Relaxed structures from a DFT study of these cases:
- the reaction O-H* + TiCl4 → O-TiCl3* + HCl at a full inhibitor layer of bis(dimethylamino)dimethylsilane (bound by SiMe2(NMe2)2 + H* → SiC4H12N* + C2H7N; 2.1 per nm²), less one molecule per cell, on amorphous SiO2 with 4.1 OH per nm²
- TiCl4 adsorbed on a full inhibitor layer of bis(dimethylamino)dimethylsilane (bound by SiMe2(NMe2)2 + H* → SiC4H12N* + C2H7N; 2.1 per nm²), less one molecule per cell, on amorphous SiO2 with 4.1 OH per nm²
- the reaction O-[C4H12NSi]* + TiCl4 → O-TiCl3* + [C4H12NSi]Cl at a full inhibitor layer of bis(dimethylamino)dimethylsilane (bound by SiMe2(NMe2)2 + H* → SiC4H12N* + C2H7N; 2.1 per nm²), less one molecule per cell, on amorphous SiO2 with 4.1 OH per nm²
- the reaction O-H* + TiCl4 → O-TiCl3* + HCl at a full inhibitor layer of bis(dimethylamino)dimethylsilane (bound by SiMe2(NMe2)2 + H* → SiC4H12N* + C2H7N; 2.1 per nm²) on amorphous SiO2 with 4.1 OH per nm²
- TiCl4 adsorbed on a full inhibitor layer of bis(dimethylamino)dimethylsilane (bound by SiMe2(NMe2)2 + H* → SiC4H12N* + C2H7N; 2.1 per nm²) on amorphous SiO2 with 4.1 OH per nm²
- the reaction O-[C4H12NSi]* + TiCl4 → O-TiCl3* + [C4H12NSi]Cl at a full inhibitor layer of bis(dimethylamino)dimethylsilane (bound by SiMe2(NMe2)2 + H* → SiC4H12N* + C2H7N; 2.1 per nm²) on amorphous SiO2 with 4.1 OH per nm²

They can include metastable forms and reference structures, such as a clean host or a free molecule. Learned potentials proposed many of the starting structures, and made any amorphous part.

A slab (C8Cl4H34N2O60Si31Ti), relaxed in r2SCAN+rVV10 with the first 34 atoms held:
140
Lattice="12.0481 0 0 -0.1842 12.0409 0 0 0 27.5" pbc="T T F"
H 6.495 8.504 6
H 1.397 2.37 6.221
H 5.891 4.253 6.189
H 11.44 11.547 6.235
O 0.269 11.591 6.618
O 0.771 2.226 6.933
O 8.161 3.645 7.092
H 10.633 4.226 7.212
Si 6.606 3.958 7.436
Si 6.571 8.685 7.449
Si 0.771 0.764 7.654
O 7.192 10.182 7.743
H 2.94 4.14 7.884
Si 9.444 3.98 8.027
O 5.941 2.668 8.148
O 7.549 7.546 8.092
O 5.076 8.57 8.086
O 2.237 0.405 8.21
O 6.488 5.182 8.481
O 9.145 0.083 8.704
O 11.695 0.874 8.784
O 9.067 5.368 8.81
O 3.884 10.753 8.875
O 9.703 2.679 8.951
Si 7.654 6.183 8.968
Si 7.948 10.878 9
Si 3.326 0.06 9.347
Si 10.2 1.178 9.301
Si 4.285 9.267 9.312
O 8.806 9.659 9.647
O 2.968 8.441 9.835
O 6.863 11.426 10.101
O 5.329 9.28 10.562
O 2.308 11.819 10.685
Si 3.006 4.297 9.33
O 3.005 5.892 9.472
O 4.472 1.163 9.661
Si 5.357 2.518 9.657
O 4.373 3.744 9.991
O 1.793 3.593 10.145
O 7.316 6.455 10.522
Si 2.848 7.027 10.58
O 6.552 2.646 10.752
O 10.36 1.103 10.903
Si 9.182 9.483 11.223
O 1.403 6.811 11.287
O 10.658 10.036 11.495
O 11.742 3.28 11.58
O 4.129 7.037 11.589
Si 1.311 3.319 11.671
O 9.006 7.971 11.746
Si 7.09 11.501 11.708
O 9.06 3.177 11.776
Si 7.617 2.447 11.949
Si 10.469 2.356 11.936
Si 4.976 8.399 11.923
O 7.961 0.875 11.999
Si 7.674 7.067 11.967
Si 2.009 0.298 12.135
O 8.146 10.356 12.113
O 1.982 1.933 12.215
O 0.316 11.84 12.342
O 6.407 7.94 12.525
O 1.724 4.593 12.625
Si 1.176 6.13 12.746
O 5.854 11.368 12.744
Si 11.426 10.62 12.79
O 4.006 9.261 12.882
O 7.997 5.916 13.041
O 0.276 9.369 13.287
O 2.744 11.615 13.258
O 10.752 1.806 13.421
O 7.042 2.788 13.427
O 11.717 6.129 13.351
O 1.941 7.184 13.739
O 10.383 11.241 13.887
Si 3.365 10.289 13.966
H 4.97 4.838 14.304
Si 1.143 8.495 14.34
H 7.935 10.344 14.43
Si 5.922 11.335 14.404
Si 10.249 0.699 14.485
Si 8.559 5.728 14.546
O 8.668 0.973 14.688
O 9.247 4.238 14.663
Si 7.327 1.872 14.751
O 6.137 0.821 14.941
H 1.961 3.689 14.93
Si 11.298 6.519 14.904
O 9.71 6.823 14.88
O 2.277 9.5 14.884
O 7.112 10.384 14.926
O 4.537 10.739 14.958
H 10.056 4.22 15.205
C 4.765 4.69 15.369
H 4.938 7.781 15.401
O 0.055 7.864 15.365
H 3.732 4.988 15.543
H 4.851 3.627 15.591
O 7.379 5.841 15.607
H 0.829 2.563 15.673
H 8.104 3.562 15.794
O 11.013 0.893 15.891
C 1.58 3.329 15.887
O 11.609 5.279 15.881
O 7.375 2.929 16.009
Si 5.915 5.77 16.332
H 2.384 6.548 16.287
H 2.406 2.849 16.419
C 5.287 7.515 16.404
H 10.459 0.99 16.678
H 6.072 8.226 16.664
Si 0.814 4.701 16.871
H 4.445 7.659 17.082
C 1.861 6.211 17.183
H 1.25 7.047 17.527
H 0.436 2.055 17.846
Cl 5.251 2.013 17.866
Cl 9.227 4.112 17.866
N 6.224 5.132 17.997
H 2.601 6.001 17.952
Cl 8.41 0.916 18.126
Ti 7.3 2.902 18.193
H 4.223 4.426 18.17
H 7.949 6.372 18.166
N 0.322 4.088 18.378
C 0.165 2.68 18.695
C 4.926 5.048 18.719
C 7.045 6.145 18.724
H 4.506 6.049 18.857
H 6.467 7.063 18.866
H 11.179 2.45 18.978
H 0.075 5.995 19.241
H 0.812 2.405 19.539
C 0.02 4.941 19.514
H 5.079 4.605 19.703
H 7.326 5.755 19.702
H 11.058 4.746 19.891
H 0.727 4.764 20.335
Cl 7.225 3.132 20.398

A slab (C8H34N2O60Si31), relaxed in r2SCAN+rVV10 with the first 34 atoms held:
135
Lattice="12.0481 0 0 -0.1842 12.0409 0 0 0 27.5" pbc="T T F"
H 6.495 8.504 6
H 1.397 2.37 6.221
H 5.891 4.253 6.189
H 11.44 11.547 6.235
O 0.269 11.591 6.618
O 0.771 2.226 6.933
O 8.161 3.645 7.092
H 10.633 4.226 7.212
Si 6.606 3.958 7.436
Si 6.571 8.685 7.449
Si 0.771 0.764 7.654
O 7.192 10.182 7.743
H 2.94 4.14 7.884
Si 9.444 3.98 8.027
O 5.941 2.668 8.148
O 7.549 7.546 8.092
O 5.076 8.57 8.086
O 2.237 0.405 8.21
O 6.488 5.182 8.481
O 9.145 0.083 8.704
O 11.695 0.874 8.784
O 9.067 5.368 8.81
O 3.884 10.753 8.875
O 9.703 2.679 8.951
Si 7.654 6.183 8.968
Si 7.948 10.878 9
Si 3.326 0.06 9.347
Si 10.2 1.178 9.301
Si 4.285 9.267 9.312
O 8.806 9.659 9.647
O 2.968 8.441 9.835
O 6.863 11.426 10.101
O 5.329 9.28 10.562
O 2.308 11.819 10.685
Si 3.011 4.291 9.328
O 3.019 5.888 9.458
O 4.47 1.163 9.657
Si 5.36 2.514 9.662
O 4.376 3.742 9.99
O 1.797 3.591 10.145
O 7.312 6.455 10.521
Si 2.858 7.02 10.563
O 6.529 2.627 10.786
O 10.348 1.092 10.901
Si 9.176 9.48 11.226
O 1.406 6.803 11.254
O 11.72 3.28 11.546
O 10.653 10.015 11.524
O 4.132 7.032 11.579
O 9.034 3.173 11.745
Si 1.286 3.308 11.658
O 8.999 7.967 11.747
Si 7.085 11.502 11.708
Si 10.442 2.361 11.916
Si 4.974 8.397 11.918
O 7.952 0.87 12.039
Si 7.599 2.443 11.988
Si 7.669 7.066 11.966
Si 1.994 0.279 12.136
O 8.14 10.355 12.108
O 1.944 1.917 12.214
O 0.313 11.798 12.357
O 6.403 7.939 12.522
O 1.683 4.582 12.623
Si 1.158 6.128 12.706
O 5.833 11.361 12.722
Si 11.402 10.603 12.829
O 3.997 9.248 12.879
O 7.979 5.918 13.043
O 11.682 6.17 13.271
O 2.729 11.598 13.264
O 10.737 1.824 13.4
O 0.214 9.344 13.376
O 7.067 2.803 13.475
H 5.082 5.533 13.62
O 1.925 7.164 13.715
O 10.359 11.248 13.907
Si 3.364 10.274 13.967
Si 1.136 8.455 14.365
H 7.974 10.436 14.441
Si 5.928 11.352 14.381
Si 10.282 0.723 14.5
H 4.818 4.051 14.526
O 9.281 4.134 14.502
Si 8.565 5.597 14.515
C 4.748 5.138 14.583
H 3.7 5.422 14.694
O 8.716 1.009 14.774
Si 7.367 1.917 14.836
Si 11.298 6.453 14.847
O 6.178 0.822 14.926
H 10.155 4.08 14.907
O 9.705 6.698 14.931
O 2.281 9.467 14.886
O 7.123 10.393 14.888
O 4.543 10.747 14.944
H 1.044 2.523 14.95
H 2.366 3.686 15.097
H 5.896 8.169 15.097
O 0.091 7.742 15.402
O 7.387 5.571 15.606
C 1.642 3.097 15.663
O 11.664 5.116 15.677
O 11.161 0.861 15.834
Si 5.764 5.873 15.946
C 5.584 7.71 16.036
H 7.466 3.752 16.105
O 7.28 2.804 16.171
H 4.544 7.989 16.219
H 11.153 1.722 16.323
H 2.201 2.383 16.27
H 4.314 3.504 16.7
Si 0.539 4.18 16.68
H 6.195 8.168 16.815
H 9.779 4.449 17.256
N 5.387 5.146 17.45
H 2.279 5.803 17.36
N 11.422 3.139 17.474
C 4.765 3.849 17.629
C 1.433 5.312 17.849
H 5.489 3.09 17.947
C 10.175 3.727 17.97
H 0.869 1.786 18.109
H 9.423 2.946 18.105
H 0.763 6.091 18.222
H 3.977 3.91 18.391
C 11.992 2.232 18.477
H 6.488 6.59 18.514
H 11.293 1.416 18.679
H 1.83 4.768 18.708
C 6.027 5.613 18.664
H 10.319 4.238 18.932
H 6.81 4.917 19.001
H 0.152 2.746 19.424
H 5.299 5.708 19.478

A slab (C8Cl4H34N2O60Si31Ti), relaxed in r2SCAN+rVV10 with the first 34 atoms held:
140
Lattice="12.0481 0 0 -0.1842 12.0409 0 0 0 27.5" pbc="T T F"
H 6.495 8.504 6
H 1.397 2.37 6.221
H 5.891 4.253 6.189
H 11.44 11.547 6.235
O 0.269 11.591 6.618
O 0.771 2.226 6.933
O 8.161 3.645 7.092
H 10.633 4.226 7.212
Si 6.606 3.958 7.436
Si 6.571 8.685 7.449
Si 0.771 0.764 7.654
O 7.192 10.182 7.743
H 2.94 4.14 7.884
Si 9.444 3.98 8.027
O 5.941 2.668 8.148
O 7.549 7.546 8.092
O 5.076 8.57 8.086
O 2.237 0.405 8.21
O 6.488 5.182 8.481
O 9.145 0.083 8.704
O 11.695 0.874 8.784
O 9.067 5.368 8.81
O 3.884 10.753 8.875
O 9.703 2.679 8.951
Si 7.654 6.183 8.968
Si 7.948 10.878 9
Si 3.326 0.06 9.347
Si 10.2 1.178 9.301
Si 4.285 9.267 9.312
O 8.806 9.659 9.647
O 2.968 8.441 9.835
O 6.863 11.426 10.101
O 5.329 9.28 10.562
O 2.308 11.819 10.685
Si 3.01 4.31 9.332
O 3.003 5.903 9.484
O 4.47 1.167 9.659
Si 5.359 2.519 9.662
O 4.378 3.751 9.986
O 1.797 3.62 10.158
O 7.325 6.468 10.517
Si 2.841 7.033 10.598
O 6.542 2.639 10.776
O 10.341 1.083 10.903
Si 9.193 9.5 11.219
O 1.402 6.803 11.323
O 10.666 10.07 11.466
O 11.745 3.267 11.56
O 4.126 7.044 11.603
Si 1.316 3.332 11.679
O 9.022 7.99 11.745
Si 7.089 11.507 11.706
O 9.057 3.182 11.757
Si 10.462 2.351 11.904
Si 4.985 8.403 11.929
Si 7.605 2.462 11.986
Si 7.698 7.075 11.96
Si 2.017 0.318 12.131
O 7.937 0.883 12.058
O 8.159 10.372 12.107
O 2.011 1.954 12.211
O 0.303 11.916 12.326
O 6.42 7.928 12.525
O 1.695 4.591 12.664
O 5.834 11.322 12.701
Si 1.155 6.132 12.791
Si 11.421 10.682 12.757
O 4.01 9.256 12.894
O 8.075 5.904 12.994
O 0.312 9.455 13.233
O 2.742 11.623 13.249
O 10.706 1.882 13.423
O 11.7 6.095 13.426
O 7.092 2.862 13.468
O 1.892 7.219 13.768
O 10.343 11.297 13.825
Si 3.376 10.305 13.965
H 10.016 3.928 14.118
Si 1.12 8.567 14.32
H 7.943 10.343 14.348
H 4.44 5.292 14.368
Si 5.938 11.349 14.362
Si 10.261 0.735 14.495
Si 8.575 5.663 14.512
O 9.3 4.197 14.704
O 6.164 0.846 14.816
O 8.724 1.112 14.829
Si 7.332 1.957 14.825
O 9.682 6.781 14.927
O 2.275 9.536 14.884
O 7.146 10.417 14.88
O 4.558 10.759 14.944
Si 11.288 6.586 14.96
H 4.878 3.744 15.106
C 4.608 4.776 15.319
O -0.038 8.012 15.307
H 5.224 7.865 15.38
O 7.351 5.7 15.51
O 11.183 0.777 15.811
H 3.657 4.773 15.857
O 11.766 5.509 16.045
O 7.14 2.895 16.12
H 9.658 3.653 16.302
Si 5.9 5.715 16.253
H 2.437 6.732 16.429
C 5.416 7.501 16.395
H 10.906 1.374 16.52
H 1.844 3.555 16.835
H 6.213 8.129 16.798
H 4.51 7.676 16.973
C 1.881 6.808 17.367
H 1.489 7.824 17.439
Cl 9.841 3.16 17.515
Si 0.543 5.516 17.509
C 1.29 3.838 17.733
Cl 4.483 2.228 17.841
Cl 7.36 0.487 17.911
Ti 6.645 2.61 17.865
H 0.548 3.06 17.913
N 6.256 5.009 17.879
H 8.338 5.465 17.874
H 11.155 7.814 17.985
H 2.587 6.677 18.19
H 4.185 4.93 18.344
C 7.439 5.732 18.426
H 7.293 6.815 18.365
H 1.994 3.826 18.568
C 5.113 5.287 18.788
N 11.543 5.909 18.796
H 9.832 7.142 18.941
C 10.925 7.219 18.872
H 5.031 6.361 18.985
H 7.576 5.462 19.47
H 5.266 4.772 19.736
H 11.272 7.78 19.75
H 11.723 4.1 19.843
C 11.223 5.063 19.926
Cl 7.313 2.986 19.992
H 10.145 4.872 19.996
H 11.539 5.529 20.868

A slab (C8Cl3H33N2O60Si31Ti), relaxed in r2SCAN+rVV10 with the first 34 atoms held:
138
Lattice="12.0481 0 0 -0.1842 12.0409 0 0 0 27.5" pbc="T T F"
H 6.495 8.504 6
H 1.397 2.37 6.221
H 5.891 4.253 6.189
H 11.44 11.547 6.235
O 0.269 11.591 6.618
O 0.771 2.226 6.933
O 8.161 3.645 7.092
H 10.633 4.226 7.212
Si 6.606 3.958 7.436
Si 6.571 8.685 7.449
Si 0.771 0.764 7.654
O 7.192 10.182 7.743
H 2.94 4.14 7.884
Si 9.444 3.98 8.027
O 5.941 2.668 8.148
O 7.549 7.546 8.092
O 5.076 8.57 8.086
O 2.237 0.405 8.21
O 6.488 5.182 8.481
O 9.145 0.083 8.704
O 11.695 0.874 8.784
O 9.067 5.368 8.81
O 3.884 10.753 8.875
O 9.703 2.679 8.951
Si 7.654 6.183 8.968
Si 7.948 10.878 9
Si 3.326 0.06 9.347
Si 10.2 1.178 9.301
Si 4.285 9.267 9.312
O 8.806 9.659 9.647
O 2.968 8.441 9.835
O 6.863 11.426 10.101
O 5.329 9.28 10.562
O 2.308 11.819 10.685
Si 3.011 4.301 9.332
O 3.008 5.896 9.473
O 4.47 1.166 9.659
Si 5.361 2.518 9.665
O 4.38 3.75 9.986
O 1.804 3.606 10.161
O 7.294 6.48 10.504
Si 2.854 7.027 10.584
O 6.526 2.632 10.799
O 10.337 1.089 10.902
Si 9.181 9.481 11.219
O 1.415 6.805 11.304
O 11.73 3.272 11.546
O 10.664 10.022 11.478
O 4.135 7.038 11.593
O 9.044 3.169 11.747
Si 1.296 3.318 11.675
O 9.004 7.972 11.744
Si 7.083 11.5 11.707
Si 10.452 2.359 11.915
Si 4.986 8.398 11.928
Si 7.604 2.455 11.999
Si 7.679 7.056 11.953
Si 2 0.296 12.132
O 7.926 0.874 12.07
O 8.155 10.364 12.108
O 1.969 1.93 12.218
O 0.303 11.845 12.328
O 6.416 7.927 12.532
O 1.677 4.58 12.659
O 5.828 11.314 12.705
Si 1.152 6.125 12.757
Si 11.423 10.617 12.769
O 8.044 5.853 12.943
O 4.008 9.243 12.9
O 11.675 6.158 13.325
O 0.291 9.382 13.269
O 2.724 11.602 13.256
O 10.748 1.815 13.397
O 7.117 2.842 13.499
O 1.908 7.168 13.771
O 10.36 11.223 13.863
Si 3.365 10.286 13.969
Si 1.127 8.5 14.339
H 7.865 10.233 14.273
Si 5.929 11.339 14.365
Si 10.296 0.699 14.463
H 4.29 5.222 14.513
Si 8.546 5.612 14.463
O 9.302 4.176 14.576
O 6.196 0.833 14.834
O 8.757 1.028 14.817
Si 7.397 1.914 14.829
Si 11.234 6.549 14.864
O 9.634 6.771 14.872
O 2.27 9.497 14.892
O 7.127 10.386 14.872
O 4.538 10.767 14.949
H 4.949 3.675 15.054
H 10.077 4.153 15.154
O -0.015 7.903 15.338
C 4.601 4.649 15.394
O 7.268 5.719 15.404
H 5.148 7.811 15.521
O 11.237 0.894 15.767
O 11.618 5.34 15.858
H 3.719 4.493 16.016
O 7.277 2.813 16.177
Si 5.896 5.638 16.266
H 11.279 0.186 16.412
H 2.366 6.273 16.448
H 1.572 3.136 16.498
C 5.319 7.384 16.515
H 6.062 8.021 16.998
H 4.383 7.463 17.068
H 0.049 2.643 17.212
C 0.893 3.324 17.334
Si 0.352 5.088 17.316
C 1.784 6.28 17.372
H 1.45 7.305 17.544
H 8.543 5.061 17.611
Cl 7.048 0.346 17.907
Ti 6.639 2.554 17.852
N 6.421 4.932 17.857
H 10.91 7.369 17.916
Cl 4.432 2.419 17.999
H 7.752 6.61 17.964
C 7.746 5.536 18.181
H 2.451 6.01 18.195
H 1.424 3.065 18.251
H 4.456 5.076 18.644
N 11.285 5.404 18.582
C 10.911 6.785 18.839
C 5.472 5.349 18.921
H 5.523 6.429 19.084
H 7.948 5.395 19.24
H 9.902 6.835 19.261
H 11.401 3.533 19.529
H 11.589 7.279 19.551
Cl 7.762 2.881 19.767
C 11.176 4.572 19.766
H 5.724 4.842 19.854
H 10.154 4.603 20.158
H 11.851 4.898 20.572

A slab (C8H34N2O60Si31), relaxed in r2SCAN+rVV10 with the first 34 atoms held:
135
Lattice="12.0481 0 0 -0.1842 12.0409 0 0 0 27.5" pbc="T T F"
H 6.495 8.504 6
H 1.397 2.37 6.221
H 5.891 4.253 6.189
H 11.44 11.547 6.235
O 0.269 11.591 6.618
O 0.771 2.226 6.933
O 8.161 3.645 7.092
H 10.633 4.226 7.212
Si 6.606 3.958 7.436
Si 6.571 8.685 7.449
Si 0.771 0.764 7.654
O 7.192 10.182 7.743
H 2.94 4.14 7.884
Si 9.444 3.98 8.027
O 5.941 2.668 8.148
O 7.549 7.546 8.092
O 5.076 8.57 8.086
O 2.237 0.405 8.21
O 6.488 5.182 8.481
O 9.145 0.083 8.704
O 11.695 0.874 8.784
O 9.067 5.368 8.81
O 3.884 10.753 8.875
O 9.703 2.679 8.951
Si 7.654 6.183 8.968
Si 7.948 10.878 9
Si 3.326 0.06 9.347
Si 10.2 1.178 9.301
Si 4.285 9.267 9.312
O 8.806 9.659 9.647
O 2.968 8.441 9.835
O 6.863 11.426 10.101
O 5.329 9.28 10.562
O 2.308 11.819 10.685
Si 3.013 4.295 9.333
O 3.018 5.892 9.468
O 4.471 1.163 9.658
Si 5.366 2.513 9.671
O 4.381 3.743 9.99
O 1.799 3.608 10.162
O 7.289 6.474 10.507
Si 2.856 7.024 10.575
O 6.518 2.615 10.823
O 10.34 1.085 10.9
Si 9.18 9.468 11.217
O 1.416 6.803 11.287
O 10.666 9.999 11.469
O 11.718 3.262 11.552
O 4.135 7.042 11.584
Si 1.282 3.313 11.672
O 8.998 7.958 11.743
Si 7.09 11.49 11.709
O 9.033 3.158 11.766
Si 10.442 2.345 11.926
Si 4.977 8.405 11.924
Si 7.602 2.427 12.023
Si 7.662 7.06 11.956
Si 1.996 0.294 12.129
O 7.956 0.852 12.058
O 8.15 10.344 12.108
O 1.961 1.929 12.218
O 0.303 11.83 12.311
O 6.405 7.939 12.531
O 1.654 4.579 12.655
Si 1.141 6.128 12.737
O 5.84 11.334 12.724
Si 11.437 10.593 12.754
O 3.995 9.253 12.886
O 7.977 5.872 12.981
O 0.315 9.358 13.24
O 11.655 6.195 13.275
O 2.716 11.606 13.263
O 10.739 1.784 13.401
H 4.963 5.649 13.383
O 7.119 2.759 13.535
O 1.909 7.15 13.762
O 10.389 11.188 13.855
H 5.052 4 13.988
Si 3.355 10.285 13.966
C 4.762 5.019 14.25
Si 1.133 8.487 14.328
H 3.682 5.04 14.411
H 7.891 10.227 14.352
Si 5.934 11.317 14.383
Si 10.32 0.647 14.471
O 9.3 4.225 14.534
Si 8.52 5.649 14.492
O 8.782 0.95 14.834
Si 11.219 6.561 14.818
O 6.23 0.778 14.938
Si 7.436 1.865 14.894
O 9.624 6.809 14.862
O 2.271 9.484 14.889
O 7.094 10.311 14.884
O 4.529 10.758 14.948
H 10.087 4.192 15.093
O -0.005 7.888 15.33
O 7.286 5.765 15.505
H 5.439 8.077 15.54
Si 5.655 5.645 15.741
O 11.272 0.702 15.779
O 11.625 5.306 15.761
H 4.06 3.236 16.032
O 7.481 2.724 16.239
C 5.102 7.333 16.266
H 4.015 7.401 16.341
H 11.135 1.405 16.418
H 6.78 3.404 16.448
H 2.337 5.392 16.91
C 4.454 3.422 17.031
N 5.51 4.428 16.99
H 0.463 2.893 17.171
H 5.526 7.621 17.231
H 1.728 6.989 17.32
H 4.852 2.476 17.413
Si -0.053 5.278 17.397
C 1.673 5.933 17.588
H 10.815 3.123 17.66
H 3.626 3.725 17.683
H 8.883 6.581 17.711
C 11.842 3.471 17.815
H 9.301 4.88 17.924
H 10.632 8.321 18.079
C 5.989 4.763 18.327
H 6.79 5.5 18.266
C 9.478 5.884 18.317
N 10.89 6.226 18.285
H 2.058 5.818 18.603
C 11.132 7.588 18.726
H 0.148 7.813 18.728
H 6.386 3.871 18.822
H 0.056 3.264 18.853
H 5.188 5.175 18.955
H 9.094 5.914 19.345
H 10.755 7.729 19.746
